Relaxed structures: R-3m CsICl2(11-20) on P4/nmm ThOTe(001)

3 cells of CsICl2(11-20) on 8 of ThOTe(001), with [1-102] along [120]; the film is strained by +3.8% and −0.6% in the plane and −0.6% along its normal. The learned potential PET-MAD placed the film on the substrate, for up to three pairs of terminations. DFT then relaxed up to 6 Å on each side of the interface, with the rest of the substrate held and the rest of the film rigid, and the same atoms of each slab alone.

The interface (36 Cl, 18 Cs, 18 I, 48 O, 48 Te and 48 Th atoms), relaxed in r2SCAN+rVV10:
216
Lattice="4.1307 8.2614 0 -12.3922 8.2614 0 0 0 53.76" pbc="T T F"
Te -2.068 4.131 6.798
Te 2.063 4.131 6.798
Te -10.329 8.262 6.798
Te -6.199 8.262 6.798
Te -2.068 8.262 6.798
Te 2.063 8.262 6.798
Te -6.199 12.392 6.798
Te -2.068 12.392 6.798
Th -0.004 2.065 8.349
Th -8.265 6.196 8.349
Th -4.135 6.196 8.349
Th -0.004 6.196 8.349
Th -8.265 10.326 8.349
Th -4.135 10.326 8.349
Th -0.004 10.326 8.349
Th -8.265 14.457 8.349
O 0 -0.001 9.59
O -2.066 2.066 9.591
O -4.131 4.13 9.59
O 0 4.13 9.59
O -6.196 6.196 9.591
O -2.066 6.196 9.591
O 2.065 6.196 9.591
O -8.261 8.261 9.59
O -4.131 8.261 9.59
O 0 8.261 9.59
O -10.327 10.327 9.591
O -6.196 10.327 9.591
O -2.066 10.327 9.591
O -8.261 12.391 9.59
O -4.131 12.391 9.59
O -6.196 14.458 9.591
Th -6.199 4.132 10.858
Th -2.068 4.132 10.858
Th 2.063 4.132 10.858
Th -10.329 8.262 10.858
Th -6.199 8.262 10.858
Th -2.068 8.262 10.858
Th 2.063 8.262 10.858
Th -6.199 12.393 10.858
Te 0 2.065 12.326
Te -8.261 6.196 12.326
Te -4.131 6.196 12.326
Te 0 6.196 12.326
Te -8.261 10.327 12.326
Te -4.131 10.327 12.326
Te 0 10.327 12.326
Te -8.261 14.457 12.326
Te -6.196 4.131 14.454
Te -2.065 4.131 14.454
Te 2.065 4.131 14.454
Te -10.327 8.261 14.454
Te -6.196 8.261 14.454
Te -2.065 8.261 14.454
Te 2.065 8.261 14.454
Te -6.196 12.392 14.454
Th 0 2.065 15.943
Th -8.261 6.196 15.943
Th -4.131 6.196 15.943
Th 0 6.196 15.943
Th -8.261 10.327 15.943
Th -4.131 10.327 15.943
Th 0 10.327 15.943
Th -8.261 14.457 15.943
O 0 0 17.223
O -2.065 2.065 17.223
O -4.131 4.131 17.223
O 0 4.131 17.223
O -6.196 6.196 17.223
O -2.065 6.196 17.223
O 2.065 6.196 17.223
O -8.261 8.261 17.223
O -4.131 8.261 17.223
O 0 8.261 17.223
O -10.327 10.327 17.223
O -6.196 10.327 17.223
O -2.065 10.327 17.223
O -8.261 12.392 17.223
O -4.131 12.392 17.223
O -6.196 14.457 17.223
Th -6.196 4.131 18.504
Th -2.065 4.131 18.504
Th 2.065 4.131 18.504
Th -10.327 8.261 18.504
Th -6.196 8.261 18.504
Th -2.065 8.261 18.504
Th 2.065 8.261 18.504
Th -6.196 12.392 18.504
Te 0 2.065 19.992
Te -8.261 6.196 19.992
Te -4.131 6.196 19.992
Te 0 6.196 19.992
Te -8.261 10.327 19.992
Te -4.131 10.327 19.992
Te 0 10.327 19.992
Te -8.261 14.457 19.992
Te -6.196 4.131 22.12
Te -2.065 4.131 22.12
Te 2.065 4.131 22.12
Te -10.327 8.261 22.12
Te -6.196 8.261 22.12
Te -2.065 8.261 22.12
Te 2.065 8.261 22.12
Te -6.196 12.392 22.12
Th -0.002 2.064 23.61
Th -8.258 6.193 23.6
Th -4.131 6.193 23.608
Th -0.003 6.192 23.607
Th -8.261 10.33 23.606
Th -4.129 10.331 23.606
Th -0.001 10.327 23.61
Th -8.262 14.454 23.599
O -2.069 2.065 24.873
O -4.13 4.13 24.89
O -0.005 4.134 24.887
O -6.193 6.19 24.872
O -2.067 6.19 24.884
O 2.062 6.189 24.887
O -8.26 8.254 24.854
O -4.126 8.261 24.864
O -0.002 8.252 24.872
O -10.329 10.33 24.859
O -6.192 10.336 24.859
O -2.063 10.331 24.877
O -8.263 12.403 24.878
O -4.126 12.4 24.882
O -6.194 14.452 24.879
O -8.264 16.507 24.862
Th -10.323 8.257 26.124
Th -6.196 8.266 26.123
Th -2.069 8.265 26.138
Th 2.065 8.256 26.138
Th -10.324 12.384 26.148
Th -6.193 12.39 26.149
Th -6.199 4.132 26.159
Th -2.069 4.125 26.154
Te 0.01 2.032 27.689
Te -8.25 6.22 27.729
Te -4.14 6.216 27.727
Te -0.006 6.189 27.735
Te -8.264 10.315 27.676
Te -4.143 10.331 27.714
Te 0.009 10.305 27.723
Te -8.259 14.453 27.738
Cl 1.912 5.157 31.213
I -6.927 11.607 31.242
Cl -5.04 13.327 31.244
Cl -1.888 1.696 31.251
I -0.007 3.459 31.275
Cl -3.614 5.085 31.291
Cl -8.83 9.86 31.321
Cl -3.281 9.892 31.321
I -1.413 11.665 31.261
Cs -6.184 7.514 31.383
Cs -7.55 15.832 31.448
Cs -0.653 7.572 31.451
Cs -2.75 3.388 34.344
Cs -4.14 11.642 34.34
Cs -9.633 11.651 34.33
Cl -0.106 0.948 34.421
Cl -5.38 5.85 34.403
Cl 0.145 5.86 34.409
I -8.941 7.497 34.411
I -3.434 7.517 34.417
I 2.084 7.533 34.417
Cl -6.998 9.165 34.405
Cl -1.49 9.193 34.434
Cl -6.766 14.096 34.41
Cl -1.944 1.719 37.479
I 0.006 3.387 37.478
Cl -3.553 5.054 37.479
Cl 1.955 5.054 37.479
Cs -6.191 7.518 37.478
Cs -0.683 7.518 37.478
Cl -8.828 9.98 37.479
Cl -3.321 9.98 37.479
I -6.879 11.648 37.478
I -1.371 11.648 37.478
Cl -4.93 13.316 37.479
Cs -7.567 15.779 37.478
Cl -0.11 0.924 40.578
Cs -2.748 3.387 40.578
Cl -5.386 5.849 40.579
Cl 0.121 5.849 40.579
I -8.944 7.518 40.578
I -3.437 7.518 40.578
I 2.071 7.518 40.578
Cl -6.995 9.185 40.578
Cl -1.487 9.185 40.578
Cs -9.633 11.649 40.578
Cs -4.125 11.649 40.578
Cl -6.763 14.111 40.579
Cl -1.932 1.707 43.663
I 0.003 3.382 43.665
Cl -3.567 5.064 43.667
Cl 1.941 5.064 43.667
Cl -8.817 9.968 43.663
Cl -3.309 9.968 43.663
I -6.881 11.643 43.665
I -1.374 11.643 43.665
Cl -4.944 13.325 43.667
Cs -6.205 7.51 43.759
Cs -0.697 7.51 43.759
Cs -7.582 15.772 43.759
Cs -2.747 3.385 46.638
Cs -9.632 11.646 46.638
Cs -4.124 11.646 46.638
Cl -0.19 1.004 46.922
Cl -5.318 5.752 46.917
Cl 0.189 5.752 46.917
Cl -7.075 9.266 46.922
Cl -1.567 9.266 46.922
Cl -6.695 14.013 46.917
I -8.955 7.51 46.954
I -3.447 7.51 46.954
I 2.06 7.51 46.954

The strained slab of R-3m CsICl2(11-20) alone (36 Cl, 18 Cs and 18 I atoms), relaxed in r2SCAN+rVV10:
72
Lattice="4.1307 8.2614 0 -12.3922 8.2614 0 0 0 30.24" pbc="T T F"
Cl -1.871 1.625 7.229
I 0.004 3.382 7.192
Cl -3.625 5.129 7.226
Cl 1.884 5.137 7.219
Cl -8.757 9.887 7.231
Cl -3.251 9.883 7.232
I -6.883 11.641 7.194
I -1.375 11.641 7.195
Cl -5.001 13.392 7.227
Cs -6.185 7.512 7.514
Cs -0.681 7.508 7.515
Cs -7.568 15.767 7.514
Cs -2.745 3.372 10.402
Cs -9.633 11.624 10.384
Cs -4.114 11.65 10.384
Cl -0.12 0.934 10.48
Cl -5.368 5.829 10.486
Cl 0.145 5.832 10.485
I -8.94 7.512 10.484
I -3.433 7.51 10.486
I 2.076 7.511 10.484
Cl -7.003 9.192 10.48
Cl -1.497 9.192 10.48
Cl -6.745 14.094 10.486
Cl -1.94 1.717 13.574
I 0.009 3.385 13.573
Cl -3.549 5.053 13.574
Cl 1.959 5.053 13.574
Cs -6.187 7.516 13.573
Cs -0.679 7.516 13.573
Cl -8.825 9.978 13.574
Cl -3.317 9.978 13.574
I -6.875 11.646 13.573
I -1.368 11.646 13.573
Cl -4.926 13.314 13.574
Cs -7.564 15.777 13.573
Cl -0.107 0.922 16.673
Cs -2.745 3.385 16.673
Cl -5.383 5.847 16.673
Cl 0.125 5.847 16.673
I -8.941 7.516 16.672
I -3.433 7.516 16.672
I 2.074 7.516 16.672
Cl -6.991 9.183 16.673
Cl -1.484 9.183 16.673
Cs -9.629 11.647 16.673
Cs -4.122 11.647 16.673
Cl -6.76 14.109 16.673
Cl -1.929 1.705 19.757
I 0.007 3.38 19.76
Cl -3.563 5.062 19.762
Cl 1.944 5.062 19.762
Cl -8.813 9.966 19.757
Cl -3.306 9.966 19.757
I -6.878 11.642 19.76
I -1.37 11.642 19.76
Cl -4.94 13.323 19.762
Cs -6.201 7.508 19.854
Cs -0.693 7.508 19.854
Cs -7.578 15.77 19.854
Cs -2.744 3.383 22.732
Cs -9.628 11.645 22.732
Cs -4.12 11.645 22.732
Cl -0.187 1.002 23.016
Cl -5.315 5.75 23.012
Cl 0.193 5.75 23.012
I -8.951 7.508 23.049
I -3.444 7.508 23.049
I 2.064 7.508 23.049
Cl -7.071 9.264 23.016
Cl -1.564 9.264 23.016
Cl -6.691 14.011 23.012
